Computed properties of V11Co (Immm)

The starting structure is a guess, made by putting other elements into another crystal's structure, and relaxing or resizing it with learned potentials.

r2SCAN: meta-GGA DFT (our DFT code), gave the structure
HSE06: hybrid DFT (our DFT code), relaxed for itself
PBEsol: plane-wave DFT (our DFT code), relaxed for itself
PET-OMat-S: machine-learned potential, relaxed for itself

Computing times, on virtual CPUs of a shared AMD EPYC server
Method | k-points | One run
r2SCAN (our DFT code) | 8×8×8 | 2.4 min on 1 CPU
r2SCAN (VASP) | 8×8×8 | not given
PBEsol (our DFT code) | 8×8×8 | 88 s on 1 CPU
TM (VASP) | 8×8×8 | not given
r2SCAN (our DFT code, second run) | 8×8×8 | 87 s on 1 CPU
HISS (our DFT code) | 8×8×8 | 98 s on 16 CPUs
HSE06 (our DFT code) | 8×8×8 | 90 s on 16 CPUs
PET-OMat-S | n/a | under 1 s on 1 CPU
PBEsol+DMFT (w2dynamics) | 8×8×8 | not given
One run is the wall time to compute the 12-atom cell from scratch, at fixed geometry with those k-points, plus any analysis of its bands, orbitals and charges, which differs between methods. DMFT's k-points and times are for primitive cells, which can have fewer atoms, and one run covers its bands and all the iterations of its loop.

The properties listed below are for a state with no moment on Co. HSE06 tends to make a metal's bands too wide and its moments too large, so a GGA is often nearer to measurement. The density of states is a broadened average over interpolated bands, and can be 20% or more from the value at the Fermi level itself.

The crystal is orthorhombic (Immm). Its primitive cell in fractional coordinates:
a, b, c = 4.243, 5.921, 7.151 Å; α, β, γ = 114.46°, 107.26°, 90°
V 0 0 0
V 0.5 0.7468 0
V 0.5 0.2532 0
V 0.6674 0.6674 0.3347
V 0.3326 0.3326 0.6653
V 0.3361 0.8361 0.6722
V 0.6639 0.1639 0.3278
V 0.8346 0.0856 0.6692
V 0.1654 0.9144 0.3308
V 0.8346 0.5836 0.6692
V 0.1654 0.4164 0.3308
Co 0 0.5 0

Property | r2SCAN | HSE06 | PBEsol | PET-OMat-S
Formation energy (eV/atom) | −0.051 | −0.030 | −0.071 | −0.062
Volume per atom (Å³) | 12.88 | 12.68 | 12.60 | 13.10
Bulk modulus (GPa) | n/a | n/a | 206 | 180
Density of states within 0.4 eV of E_F (states/eV per atom) | 1.23 | 0.86 | 1.26 | n/a
Shear modulus (GPa) | n/a | n/a | 50 | 30
Debye temperature from elasticity (K) | n/a | n/a | 392 | 306

It has no band gap in r2SCAN, and the states at the Fermi level are mainly V d. It has none in HISS or HSE06 either. Dynamical mean-field theory (PBEsol+DMFT in w2dynamics; U = 7.3 eV and J = 0.88 eV on Co d; U = 4.9 eV and J = 0.64 eV on V d) describes the paramagnet at 600 K. Such results depend on U and J. The paramagnet is a Fermi liquid. It has a mass enhancement of 1.3 and no large unscreened d moment.

At 0 K, PBEsol finds no imaginary vibration at the zone centre.